Relaxed point defects in Sr3AlFO4 (I4/mcm)

Each is one defect in a periodic cell, named by the atoms that it adds and removes. Nearby atoms may have rearranged, and its site needn't be the most stable one. Unless it was free, the lattice is the bulk crystal's, which may come from another functional.

Al in place of one F atom (Al9F7O32Sr24, charge +3, atomic moments summing to 0.4 μB), loosely relaxed in r2SCAN+rVV10:
72
Lattice="-6.7211 -6.7211 0 6.7211 -6.7211 0 0 0 11.1299" pbc="T T T"
Sr -1.212 -11.087 0.187
Sr 4.364 -7.922 0.188
Sr -4.379 -5.513 0.188
Sr 1.197 -2.345 0.188
O 0.946 -10.94 1.666
O -0.963 -9.016 1.657
O -4.228 -7.671 1.666
O 2.293 -7.675 1.656
O -2.306 -5.761 1.656
O 4.214 -5.762 1.665
O 0.951 -4.418 1.656
O -0.963 -2.499 1.666
Sr -0.008 -13.433 2.756
Al -0.018 -9.968 2.809
Al -3.257 -6.705 2.809
Sr -0.007 -6.717 2.812
Al 3.244 -6.729 2.808
Al 0.005 -3.468 2.808
Sr 3.358 -10.08 2.895
Sr 3.35 -3.359 2.895
O -1.013 -10.96 3.875
O 4.235 -7.723 3.875
O -4.248 -5.71 3.876
O 1.001 -2.479 3.876
O 0.919 -9.043 3.993
O -2.333 -7.645 3.993
O 2.319 -5.789 3.992
O -0.936 -4.391 3.992
F 6.714 -6.716 5.179
Sr 1.13 -11.142 5.432
Sr -4.433 -7.852 5.43
Sr 4.418 -5.582 5.432
Sr -1.141 -2.292 5.431
F 3.353 -10.077 5.51
F 3.353 -3.357 5.51
Sr -1.143 -8.943 5.673
Sr 2.218 -7.85 5.672
Sr -2.231 -5.583 5.677
Sr 1.126 -4.494 5.677
F -0.007 -6.719 5.985
O -1.017 -11.1 7.136
O 4.376 -7.727 7.135
O -4.39 -5.706 7.137
O 1.003 -2.334 7.135
O 1.071 -9.375 7.389
O -2.668 -7.797 7.388
O 2.655 -5.638 7.388
O -1.088 -4.052 7.388
Sr 6.714 -6.717 7.475
Sr 3.354 -10.076 8.23
Sr 3.349 -3.356 8.231
Al -0.047 -10.329 8.399
Al 3.605 -6.757 8.398
Al -3.62 -6.678 8.399
Al 0.032 -3.103 8.399
Sr -0.009 -6.735 8.491
O 0.544 -11.651 9.537
O -0.857 -9.24 9.527
O 2.518 -7.572 9.526
O -4.943 -7.269 9.537
O 4.926 -6.164 9.536
O -2.534 -5.866 9.528
O 0.849 -4.187 9.527
O -0.561 -1.781 9.537
Al 6.713 -6.716 9.946
F 3.353 -10.078 10.85
F 3.353 -3.355 10.85
F -0.007 -6.718 11.021
Sr 1.129 -8.924 11.113
Sr -2.214 -7.852 11.112
Sr 2.198 -5.582 11.107
Sr -1.141 -4.512 11.106

Al in place of one F atom (Al9F7O32Sr24, charge +1, atomic moments summing to 0.4 μB), loosely relaxed in r2SCAN+rVV10:
72
Lattice="-6.7211 -6.7211 0 6.7211 -6.7211 0 0 0 11.1299" pbc="T T T"
Sr -1.157 -11.221 0.022
Sr 1.042 -8.974 0.019
Sr -1.148 -4.464 0.025
Sr 1.227 -2.3 0.092
F -3.49 -3.49 0.241
Sr 4.106 -8.035 0.461
O 0.815 -11.169 1.644
O -0.987 -9.129 1.627
O -4.28 -7.714 1.651
O -2.333 -5.804 1.67
O 4.176 -5.696 1.661
O 1.008 -4.339 1.655
O -0.999 -2.511 1.743
O 2.152 -7.507 1.753
Sr 6.603 -6.731 2.74
Sr -3.342 -10.088 2.831
Al -0.051 -10.1 2.764
Al -3.322 -6.753 2.771
Sr -0.051 -6.712 2.797
Al 3.227 -6.601 2.85
Al 0.051 -3.424 2.824
Sr -3.296 -3.548 2.864
O -1.033 -11.002 3.926
O 0.963 -9.17 3.883
O -2.389 -7.721 3.921
O 4.266 -7.625 3.851
O -4.234 -5.736 3.894
O 1.014 -2.444 3.931
O -0.909 -4.371 3.957
O 2.387 -5.65 4.051
F 0.021 -13.393 5.341
Sr 1.172 -11.128 5.415
F -3.336 -3.352 5.447
Sr -4.429 -7.836 5.465
Sr 2.241 -7.838 5.534
Sr -1.13 -2.199 5.505
Sr -1.093 -8.941 5.572
Sr -2.168 -5.589 5.596
Sr 4.456 -5.56 5.608
F -3.356 -10.038 5.687
F 0.052 -6.692 5.664
Sr 1.128 -4.439 5.693
O -0.912 -11.015 7.203
O 0.999 -9.095 7.178
O 4.249 -7.767 7.152
O -2.309 -7.653 7.207
O -4.132 -5.673 7.155
O -1.011 -4.156 7.247
O 0.912 -2.237 7.228
O 2.494 -5.695 7.403
Sr -6.312 -6.352 7.753
Sr 3.336 -10.102 8.305
Al 0.031 -10.018 8.329
Sr -3.415 -9.905 8.32
Al -3.234 -6.682 8.339
Al 3.41 -6.846 8.391
Sr 0.066 -6.683 8.378
Al -0.072 -3.174 8.381
O 1.036 -10.998 9.406
O -4.145 -7.719 9.439
O -0.923 -9.097 9.478
O 2.36 -7.704 9.533
O -2.378 -5.674 9.486
O 0.893 -4.149 9.495
O 4.566 -6.207 9.61
O -1.128 -2.296 9.617
Al 6.014 -7.259 10.005
F 3.405 -3.413 10.942
F -0.012 -6.687 11.03
Sr -2.215 -7.825 11.116
Sr -4.572 -5.673 11.079
Sr 2.191 -5.571 11.08

Al in place of one F atom (Al9F7O32Sr24, charge -1, atomic moments summing to 0.4 μB), loosely relaxed in r2SCAN+rVV10:
72
Lattice="-6.7211 -6.7211 0 6.7211 -6.7211 0 0 0 11.1299" pbc="T T T"
Sr 1.25 -8.877 0.053
Sr -2.201 -7.834 0.074
F 0.026 -6.693 0.101
Sr 2.27 -5.533 0.053
Sr -1.129 -4.497 0.054
Sr 1.163 -2.274 0.066
Sr -1.13 -11.014 0.242
F -3.27 -3.336 0.252
F -3.378 -9.913 0.619
O -4.476 -7.539 1.627
O -0.874 -2.341 1.644
O 0.975 -11.08 1.702
O 2.41 -7.646 1.741
O -2.377 -5.821 1.72
O 4.44 -5.832 1.669
O 0.891 -4.389 1.702
O -0.81 -9.004 1.771
Sr -6.702 -6.735 2.729
Sr 0.043 -6.723 2.702
Al 0.045 -10.111 2.844
Al -3.433 -6.747 2.786
Al 3.448 -6.73 2.804
Sr -3.389 -3.39 2.806
Al -0.012 -3.359 2.794
Sr 3.349 -3.418 2.977
O -2.556 -7.809 3.912
O 4.382 -7.706 3.935
O 2.53 -5.71 3.919
O -1.017 -4.287 3.903
O 0.996 -2.465 3.934
O -0.973 -11.048 3.97
O 1.066 -9.288 3.97
O -4.375 -5.829 3.974
F -0.036 -6.78 5.25
F -3.379 -3.526 5.43
Sr -4.495 -7.892 5.511
Sr 2.204 -7.925 5.461
Sr -2.237 -5.68 5.496
Sr 1.094 -4.593 5.525
Sr -1.161 -2.338 5.538
Sr 1.121 -11.265 5.635
Sr -1.106 -8.979 5.569
Sr 4.487 -5.669 5.607
F 3.341 -3.415 5.609
F -0.019 -0.078 5.763
O 3.986 -8.166 7.035
O 0.908 -9.131 7.146
O 2.239 -6.005 7.093
O -2.326 -7.681 7.186
O -0.975 -4.499 7.175
O 0.957 -2.628 7.181
O -4.287 -5.852 7.253
O -1.133 -10.835 7.358
Al 3.381 -6.923 8.122
Sr -3.508 -9.88 8.174
Al -0.045 -3.565 8.335
Sr -3.291 -3.45 8.294
Sr 0.421 -0.512 8.283
Sr 0.114 -6.769 8.427
Al -3.221 -6.731 8.357
Al 0.113 -10.005 8.477
Al 5.164 -5.344 8.731
O -4.178 -7.795 9.439
O -0.944 -2.5 9.415
O 1.414 -10.619 9.502
O -2.368 -5.775 9.541
O 0.866 -4.465 9.51
O -0.753 -8.928 9.587
O 2.555 -7.533 9.561
O 3.911 -4.681 9.756
Sr 4.6 -7.808 11.078
Sr -4.554 -5.554 11.079

Al in place of one F atom (Al9F7O32Sr24, charge -3, atomic moments summing to 0.3 μB), loosely relaxed in r2SCAN+rVV10:
72
Lattice="-6.7211 -6.7211 0 6.7211 -6.7211 0 0 0 11.1299" pbc="T T T"
Sr -2.145 -7.887 0.037
Sr -4.462 -5.579 0.039
Sr 2.306 -5.498 0
Sr 1.28 -8.885 0.079
F 0.056 -6.674 0.074
Sr -1.109 -4.494 0.064
Sr 1.182 -2.259 0.074
Sr -1.069 -11.121 0.15
F -3.231 -3.336 0.41
F -3.341 -9.946 0.602
O 0.998 -11.078 1.747
O -0.789 -9.003 1.735
O -4.405 -7.616 1.694
O 2.346 -7.59 1.728
O -2.318 -5.876 1.712
O 4.404 -5.825 1.695
O 0.901 -4.408 1.702
O -0.85 -2.356 1.671
Sr -6.688 -6.748 2.651
Sr 0.068 -6.735 2.708
Al 0.026 -10.1 2.839
Al -3.37 -6.765 2.807
Al 3.393 -6.729 2.809
Al -0.001 -3.387 2.805
Sr 3.306 -10.124 2.886
Sr 3.345 -3.402 2.962
O -1.038 -10.994 3.932
O -2.521 -7.804 3.95
O 4.25 -7.793 3.914
O 2.471 -5.727 3.932
O -1.009 -4.309 3.919
O 1.002 -2.501 3.941
O 1.034 -9.27 3.981
O -4.293 -5.788 3.959
F -0.033 -0.093 5.24
F -0.018 -6.774 5.304
Sr 2.188 -7.959 5.528
Sr -4.544 -7.856 5.524
Sr -2.238 -5.689 5.524
F -3.399 -3.544 5.457
F 3.204 -3.359 5.498
Sr -1.169 -2.299 5.53
Sr -1.121 -8.973 5.588
Sr 4.475 -5.64 5.565
Sr 1.084 -4.587 5.56
Sr 1.05 -11.327 5.678
O 3.983 -8.196 7.058
O 2.282 -6.017 7.112
O -1.555 -10.624 7.162
O 0.931 -9.3 7.183
O -2.301 -7.638 7.199
O -0.973 -4.474 7.159
O 0.858 -2.517 7.2
O -4.251 -5.84 7.256
Sr -3.606 -9.834 8.137
Al 3.472 -6.917 8.161
Sr -3.293 -3.483 8.264
Al -0.092 -3.525 8.339
Al -3.205 -6.717 8.375
Al -1.537 -11.903 8.492
Sr 0.168 -6.829 8.452
Al 0.19 -10.179 8.571
Sr 0.359 -0.421 8.552
O -4.109 -7.784 9.483
O -2.313 -5.772 9.54
O 0.873 -4.421 9.478
O -1.05 -2.569 9.457
O 1.564 -10.628 9.639
O -0.627 -8.944 9.61
O 2.548 -7.513 9.563
O 3.914 -4.635 9.649
Sr 4.604 -7.815 11.117

Al in place of one O atom (Al9F8O31Sr24, charge +1), loosely relaxed in r2SCAN+rVV10:
72
Lattice="-6.7211 -6.7211 0 6.7211 -6.7211 0 0 0 11.1299" pbc="T T T"
Sr 1.105 -8.975 0.04
Sr -2.32 -7.886 0.047
Sr 4.498 -7.875 0.009
Sr -1.202 -11.242 0.116
F 6.696 -6.728 0.062
Sr -1.108 -4.518 0.057
Sr 1.102 -2.232 0.051
F 3.236 -3.39 0.367
O -0.884 -9.036 1.639
O 2.393 -7.695 1.62
O -4.387 -7.601 1.649
O 4.324 -5.808 1.614
O 0.866 -4.455 1.616
O 1.007 -10.993 1.673
O -2.396 -5.754 1.651
O -0.986 -2.476 1.655
Al 3.377 -6.724 2.732
Sr -3.334 -3.423 2.733
Sr 0.012 -13.411 2.774
Al 0.021 -10.032 2.787
Al -3.373 -6.707 2.773
Sr -0.028 -6.726 2.773
Al 0.01 -3.429 2.769
Sr 3.364 -3.382 2.839
O -0.984 -10.997 3.86
O -2.409 -7.687 3.893
O 4.393 -7.638 3.851
O -4.285 -5.731 3.919
O 2.439 -5.733 3.862
O -0.887 -4.401 3.931
O 1.013 -2.468 3.865
O 0.931 -9.077 3.959
Sr 2.385 -7.806 5.316
F -3.25 -3.358 5.282
F -6.65 -6.676 5.424
Sr -4.474 -7.839 5.512
Sr -2.233 -5.599 5.51
Sr 4.564 -5.556 5.517
Sr 1.152 -4.52 5.535
Sr -1.066 -2.208 5.495
Sr 1.207 -11.17 5.572
Sr -1.13 -8.925 5.557
F 0.028 -6.738 5.642
F 3.364 -3.367 5.576
O -0.892 -10.942 7.132
O 4.61 -7.519 7.15
O -2.414 -7.662 7.202
O 2.411 -5.863 7.186
O -4.318 -5.749 7.241
O -0.936 -4.261 7.224
O 0.996 -2.368 7.162
Al 1.496 -8.729 7.983
Sr 0.036 -13.362 8.332
Al -3.421 -6.791 8.346
Al 3.483 -6.766 8.255
Sr -0.254 -6.38 8.337
Sr 3.18 -3.438 8.264
Al 0.06 -3.262 8.331
Sr -2.966 -3.623 8.44
Al -0.414 -10.05 8.565
O 2.509 -7.937 9.268
O 0.994 -4.286 9.429
O 0.777 -10.973 9.533
O -4.43 -7.666 9.486
O -2.42 -5.822 9.472
O 4.265 -5.842 9.519
O -0.944 -2.409 9.487
O -1.66 -9.523 9.621
F -0.004 -6.77 10.897
Sr -4.545 -5.59 11.123
Sr 2.229 -5.595 11.12
F -3.352 -3.398 11.062

Al in place of one O atom (Al9F8O31Sr24, charge +3), loosely relaxed in r2SCAN+rVV10:
72
Lattice="-6.7211 -6.7211 0 6.7211 -6.7211 0 0 0 11.1299" pbc="T T T"
Sr -1.134 -11.248 0.047
Sr -2.264 -7.888 0.049
Sr -4.493 -5.613 0.029
Sr 1.129 -2.263 0.027
Sr 1.074 -8.955 0.101
F -0.054 -6.709 0.145
Sr 2.189 -5.576 0.073
Sr -1.131 -4.474 0.071
F 0.022 -0.039 0.091
O 1.048 -10.971 1.626
O 2.473 -7.756 1.621
O 4.317 -5.77 1.583
O -2.489 -5.679 1.649
O -1.052 -2.456 1.628
O -0.978 -9.165 1.66
O -4.28 -7.748 1.651
O 0.946 -4.276 1.666
Sr -0.07 -6.674 2.742
Al 3.407 -6.728 2.716
Sr 3.359 -3.365 2.704
Al 0.02 -10.106 2.772
Al -3.388 -6.718 2.768
Sr -3.365 -3.404 2.753
Al -0.045 -3.336 2.79
Sr 0.003 -0.028 2.75
O 2.392 -5.774 3.817
O -0.882 -11.143 3.856
O 0.906 -9.132 3.949
O -2.313 -7.568 3.876
O 4.375 -7.616 3.923
O -4.411 -5.841 3.907
O -0.943 -4.352 3.927
O 0.818 -2.298 3.922
Sr 2.27 -7.779 5.218
F -3.352 -10.026 5.279
F -3.385 -3.391 5.446
Sr 1.141 -11.275 5.529
Sr -1.16 -8.913 5.469
Sr -4.515 -7.847 5.513
Sr -2.228 -5.633 5.502
Sr 4.534 -5.491 5.455
Sr 1.16 -4.472 5.506
Sr -1.156 -2.261 5.557
F 0.083 -6.758 5.789
F 6.606 -6.76 5.913
O -0.886 -10.84 7.077
O 2.679 -5.517 7.106
O -2.419 -7.757 7.211
O -4.255 -5.758 7.242
O -0.906 -4.342 7.224
O 1.072 -2.462 7.178
O 3.503 -8.122 7.42
Al 1.88 -8.526 8.052
Sr -3.365 -9.992 8.307
Al -3.387 -6.832 8.338
Al 3.32 -6.541 8.325
Al 0.106 -3.351 8.326
Sr -0.29 -6.483 8.421
Sr -2.96 -3.838 8.372
Al -0.101 -10.178 8.451
Sr -6.566 -6.769 8.456
O 2.015 -7.366 9.352
O 4.469 -5.912 9.424
O -0.914 -2.36 9.365
O 0.862 -11.176 9.491
O -0.973 -9.129 9.519
O -4.373 -7.723 9.472
O -2.386 -5.887 9.492
O 0.941 -4.374 9.483
F 3.33 -10.051 10.828
Sr 4.52 -7.875 11.096
F 3.357 -3.407 11.066

Al in place of one O atom (Al9F8O31Sr24, charge +5), relaxed in r2SCAN+rVV10:
72
Lattice="-6.7211 -6.7211 0 6.7211 -6.7211 0 0 0 11.1299" pbc="T T T"
Sr -2.261 -7.847 0.04
Sr -1.1 -4.472 0.026
Sr 1.147 -2.212 0.012
Sr 2.196 -5.514 0.109
F -0.028 -6.667 0.203
Sr -1.164 -11.224 0.311
Sr 0.92 -8.753 0.76
O 0.94 -11.014 1.634
O 2.72 -7.816 1.598
O -4.294 -7.649 1.592
O -2.558 -5.577 1.582
O -1.029 -2.418 1.57
O 4.226 -5.698 1.659
O 0.977 -4.246 1.653
O -1.131 -9.246 1.864
Al -3.426 -6.611 2.737
Al -0.04 -3.291 2.747
Al 3.405 -6.744 2.803
Sr 3.26 -3.286 2.764
Al -0.016 -10.201 2.919
Sr -6.674 -6.723 2.879
Sr -0.129 -6.504 2.936
Sr -3.327 -3.379 2.913
O 0.96 -9.128 3.928
O -2.379 -7.485 3.86
O 2.282 -5.89 3.862
O -4.413 -5.725 3.903
O -0.968 -4.3 3.876
O 0.89 -2.3 3.86
O -0.841 -11.255 3.979
O 4.356 -7.661 3.963
F 3.316 -3.32 5.305
Sr -1.228 -8.888 5.406
Sr -4.474 -7.823 5.474
Sr 2.291 -7.797 5.469
Sr -2.229 -5.603 5.509
Sr 4.488 -5.575 5.51
Sr 1.143 -4.467 5.479
Sr -1.086 -2.22 5.524
Sr 1.119 -11.283 5.686
F 3.322 -10.056 5.676
F 0.047 -6.772 5.696
F -6.698 -6.741 5.745
O -1.112 -10.691 6.929
O -4.12 -5.898 7.096
O 4.402 -7.705 7.233
O 2.487 -5.618 7.169
O -0.854 -4.371 7.176
O 1.023 -2.443 7.22
O -2.211 -7.815 7.396
Sr -2.907 -3.615 8.139
Al 3.452 -6.629 8.178
Sr 3.143 -3.249 8.208
Al -3.274 -6.782 8.34
Sr -0.105 -6.476 8.288
Al 0.079 -3.422 8.342
Sr 0.185 -0.358 8.271
Al -0.716 -10.847 8.545
O 1.088 -10.97 8.561
O 2.123 -7.822 8.925
O 4.741 -5.444 9.114
Al 1.286 -9.351 9.201
O -0.952 -2.486 9.437
O -4.304 -7.673 9.468
O -2.364 -5.739 9.472
O 0.993 -4.392 9.48
O -0.442 -9.353 9.674
F 2.563 -9.849 10.412
F -0.006 -13.378 10.964
F -3.308 -10.082 10.954
Sr 4.561 -7.869 11.121
Sr -4.507 -5.579 11.086

Al in place of one O atom (Al9F8O31Sr24, charge -1), loosely relaxed in r2SCAN+rVV10:
72
Lattice="-6.7211 -6.7211 0 6.7211 -6.7211 0 0 0 11.1299" pbc="T T T"
Sr -2.298 -7.921 0.042
Sr -4.562 -5.659 0.037
Sr -1.191 -11.271 0.142
Sr -1.145 -4.511 0.056
Sr 1.1 -2.263 0.076
F 3.255 -3.399 0.307
F -0.039 -0.109 0.303
O 2.378 -7.706 1.633
O 4.282 -5.806 1.606
O 0.849 -4.417 1.627
O -1.059 -2.513 1.627
O 1.039 -10.975 1.673
O -0.891 -9.044 1.674
O -4.318 -7.675 1.678
O -2.399 -5.757 1.666
Sr -0.044 -6.72 2.745
Al 3.365 -6.719 2.739
Sr -3.361 -3.404 2.747
Sr 0.002 -13.39 2.842
Sr -3.308 -10.079 2.842
Al 0.053 -10.031 2.794
Al -3.359 -6.716 2.797
Al -0.035 -3.395 2.771
O -0.943 -11.026 3.839
O 4.413 -7.611 3.846
O 2.472 -5.668 3.843
O -2.386 -7.661 3.922
O -4.303 -5.745 3.925
O -0.96 -4.321 3.928
O 0.956 -2.405 3.856
O 0.982 -9.104 3.956
F 0.009 -6.611 5.249
Sr 2.34 -7.738 5.313
F -3.248 -3.352 5.252
F -3.312 -10.011 5.46
Sr -4.464 -7.825 5.531
F -6.648 -6.672 5.462
Sr -2.221 -5.583 5.53
Sr 4.574 -5.51 5.54
Sr 1.173 -4.464 5.528
Sr -1.105 -2.188 5.53
Sr -1.051 -8.854 5.648
Sr 1.233 -11.13 5.655
O 2.609 -5.525 7.15
O -0.866 -10.95 7.157
O -2.438 -7.686 7.234
O 4.561 -7.469 7.156
O -4.32 -5.8 7.238
O -0.914 -4.286 7.24
O 0.993 -2.369 7.154
Al 1.453 -8.636 7.868
Al 3.404 -6.675 8.233
Sr 6.689 -6.717 8.329
Sr 3.365 -3.394 8.327
Al 0.089 -3.278 8.338
Al -3.44 -6.807 8.372
Sr -0.226 -6.399 8.458
Sr -3.02 -3.606 8.457
Al -0.142 -10.221 8.616
O 2.375 -7.675 9.336
O -4.391 -7.753 9.512
O -2.473 -5.846 9.523
O 4.268 -5.812 9.53
O 0.992 -4.275 9.479
O -0.914 -2.378 9.479
O 0.577 -11.47 9.675
O -1.387 -9.497 9.675
F -0.04 -6.756 11.01
F -3.392 -3.401 11.003
Sr 1.087 -8.996 11.07
Sr 4.468 -7.859 11.114
Sr 2.222 -5.616 11.115

Al in place of one O atom (Al9F8O31Sr24, charge -3), loosely relaxed in r2SCAN+rVV10:
72
Lattice="-6.7211 -6.7211 0 6.7211 -6.7211 0 0 0 11.1299" pbc="T T T"
Sr -2.296 -7.919 0.021
Sr 4.498 -7.825 0.015
Sr -4.558 -5.658 0.017
Sr 2.258 -5.567 0.03
Sr -1.146 -4.502 0.05
Sr -1.179 -11.263 0.073
Sr 1.093 -2.265 0.061
F 3.27 -3.364 0.296
F -0.01 -0.094 0.283
O -2.404 -5.76 1.647
O 4.324 -5.764 1.637
O 0.841 -4.407 1.649
O -1.048 -2.51 1.649
O 0.995 -11.039 1.659
O -0.949 -9.087 1.66
O -4.322 -7.677 1.666
O 2.395 -7.689 1.717
Sr 3.32 -10.085 2.73
Sr -0.003 -6.763 2.722
Sr 0.004 -13.374 2.844
Al 0.027 -10.06 2.758
Al -3.357 -6.716 2.78
Al 3.398 -6.688 2.766
Al -0.035 -3.392 2.793
Sr -3.287 -10.075 2.852
O 0.995 -9.1 3.835
O 2.496 -5.632 3.85
O -0.945 -11.029 3.858
O -2.393 -7.669 3.896
O 4.451 -7.59 3.852
O -4.304 -5.755 3.902
O -0.959 -4.315 3.942
O 0.964 -2.4 3.865
F 0 -6.611 5.175
F -3.244 -3.368 5.193
Sr 2.327 -7.756 5.331
F -3.337 -10.015 5.442
F -6.65 -6.698 5.441
Sr -4.467 -7.829 5.55
Sr -2.223 -5.593 5.518
Sr 1.171 -4.482 5.546
Sr -1.118 -2.191 5.547
Sr 1.187 -11.134 5.615
Sr -1.049 -8.896 5.619
Sr 4.543 -5.541 5.58
O 0.97 -2.391 7.147
O -0.94 -11.019 7.193
O -2.45 -7.691 7.217
O 4.586 -7.462 7.153
O -4.314 -5.803 7.221
O 2.62 -5.497 7.157
O -0.93 -4.304 7.248
Al 1.405 -8.677 7.614
Al 3.243 -6.841 8.258
Sr 6.577 -6.65 8.339
Sr 3.434 -3.504 8.337
Al 0.07 -3.291 8.345
Al -3.45 -6.819 8.363
Al -0.091 -10.171 8.542
Sr -0.199 -6.46 8.499
Sr -3.103 -3.591 8.47
O 4.331 -5.765 9.428
O -4.393 -7.751 9.523
O -2.486 -5.859 9.526
O 0.978 -4.276 9.496
O -0.925 -2.392 9.493
O 0.633 -11.413 9.645
O -1.334 -9.451 9.648
O 2.556 -7.482 9.854
Sr 1.119 -8.962 11.002
F -0.065 -6.74 11.099
F -3.383 -3.423 11.08

Al in place of one O atom (Al9F8O31Sr24, charge +2, atomic moments summing to 0.4 μB), loosely relaxed in r2SCAN+rVV10:
72
Lattice="-6.7211 -6.7211 0 6.7211 -6.7211 0 0 0 11.1299" pbc="T T T"
Sr -1.136 -11.262 0.041
Sr -2.243 -7.901 0.03
Sr -4.502 -5.647 0.048
Sr 1.134 -2.273 0.031
Sr 1.094 -8.964 0.056
Sr 2.193 -5.583 0.058
Sr -1.129 -4.492 0.086
F -0.044 -6.719 0.172
F 0.005 -0.085 0.184
O 1.059 -10.966 1.632
O -4.26 -7.769 1.648
O 2.477 -7.754 1.629
O 4.307 -5.757 1.587
O -1.063 -2.46 1.624
O -0.988 -9.173 1.659
O -2.473 -5.701 1.667
O 0.945 -4.272 1.669
Sr -3.337 -10.087 2.722
Al 3.408 -6.715 2.722
Sr -3.367 -3.398 2.742
Al 0.027 -10.095 2.768
Al -3.386 -6.736 2.774
Sr -0.092 -6.676 2.782
Al -0.048 -3.32 2.786
Sr -0.009 -0.018 2.773
O 2.419 -5.728 3.811
O -0.869 -11.134 3.861
O 0.911 -9.111 3.931
O -2.341 -7.597 3.895
O 4.387 -7.591 3.925
O -4.421 -5.852 3.903
O -0.976 -4.3 3.92
O 0.824 -2.287 3.919
Sr 2.243 -7.727 5.232
F -3.323 -10.008 5.31
F 3.324 -10.089 5.386
Sr 1.148 -11.253 5.542
Sr -1.114 -8.884 5.517
Sr -4.508 -7.845 5.524
F 0.014 -6.639 5.466
Sr -2.244 -5.603 5.484
Sr 4.545 -5.478 5.474
Sr 1.167 -4.433 5.49
Sr -1.178 -2.25 5.562
F 6.62 -6.759 5.878
O -0.857 -10.859 7.107
O 2.679 -5.483 7.105
O -2.407 -7.733 7.223
O -4.241 -5.747 7.234
O -0.901 -4.333 7.213
O 1.07 -2.45 7.185
O 3.528 -8.114 7.398
Al 1.808 -8.527 7.975
Sr -3.295 -10.005 8.318
Al -3.387 -6.812 8.349
Al 3.278 -6.559 8.314
Al 0.11 -3.352 8.327
Sr -6.598 -6.805 8.434
Sr -0.26 -6.472 8.406
Sr -2.971 -3.789 8.409
Al 0.008 -10.253 8.49
O 1.991 -7.354 9.339
O 4.419 -5.927 9.433
O -0.906 -2.365 9.38
O -0.93 -9.191 9.531
O -4.363 -7.73 9.474
O -2.381 -5.883 9.507
O 0.928 -4.373 9.493
O 0.732 -11.415 9.561
F 3.337 -10.082 10.881
Sr 4.509 -7.875 11.099
F 3.356 -3.408 11.052

Al in place of one O atom (Al9F8O31Sr24, charge +4, atomic moments summing to 0.4 μB), loosely relaxed in r2SCAN+rVV10:
72
Lattice="-6.7211 -6.7211 0 6.7211 -6.7211 0 0 0 11.1299" pbc="T T T"
Sr -2.236 -7.823 0.014
F 6.686 -6.725 0.012
Sr -1.095 -4.48 0.021
Sr 1.158 -2.218 0.022
Sr 2.228 -5.523 0.065
Sr -1.11 -11.227 0.317
F -0.013 -6.646 0.262
Sr 0.999 -8.777 0.505
O 1.009 -10.954 1.647
O -4.263 -7.678 1.596
O 4.244 -5.752 1.616
O -2.554 -5.58 1.579
O 1.023 -4.22 1.638
O -1.062 -2.47 1.579
O 2.654 -7.849 1.652
O -1.029 -9.167 1.782
Al -3.402 -6.63 2.729
Al -0.025 -3.315 2.743
Sr -3.414 -9.986 2.754
Al 3.41 -6.754 2.794
Sr -6.684 -6.719 2.849
Al 0.024 -10.121 2.889
Sr -0.066 -6.602 2.915
Sr -3.325 -3.388 2.895
O -0.886 -11.181 3.907
O -2.366 -7.53 3.853
O 2.311 -5.887 3.865
O -4.396 -5.751 3.903
O -0.921 -4.341 3.876
O 0.886 -2.29 3.856
O 0.954 -9.122 4.002
O 4.402 -7.631 3.954
F 3.319 -3.318 5.332
Sr -1.206 -8.913 5.466
Sr -4.469 -7.799 5.483
Sr 2.302 -7.813 5.51
Sr -2.214 -5.616 5.497
Sr 4.487 -5.574 5.505
Sr 1.147 -4.478 5.46
Sr -1.067 -2.201 5.517
Sr 1.128 -11.24 5.646
F -3.319 -3.347 5.567
F 0.04 -6.776 5.686
F -6.693 -6.713 5.745
O -1.058 -10.789 6.966
O 2.445 -5.662 7.148
O -4.149 -5.731 7.167
O -0.818 -4.369 7.161
O 1.019 -2.411 7.205
O -2.363 -7.769 7.267
O 4.341 -7.711 7.272
Sr -2.856 -3.56 8.095
Al 3.373 -6.636 8.246
Sr 3.116 -3.212 8.201
Al -3.301 -6.73 8.331
Sr -0.074 -6.508 8.286
Al 0.097 -3.408 8.331
Sr 0.161 -0.306 8.302
Al -0.844 -10.898 8.629
Al 1.232 -9.411 8.945
O 0.779 -11.282 9.163
O 2.137 -7.672 9.228
O 4.581 -5.445 9.183
O -0.922 -2.471 9.436
O -0.529 -9.217 9.462
O -4.312 -7.66 9.452
O -2.305 -5.776 9.455
O 1.026 -4.361 9.464
F 2.65 -9.916 10.23
F -3.272 -10.064 10.988
Sr 4.513 -7.899 11.112
Sr -4.531 -5.564 11.06
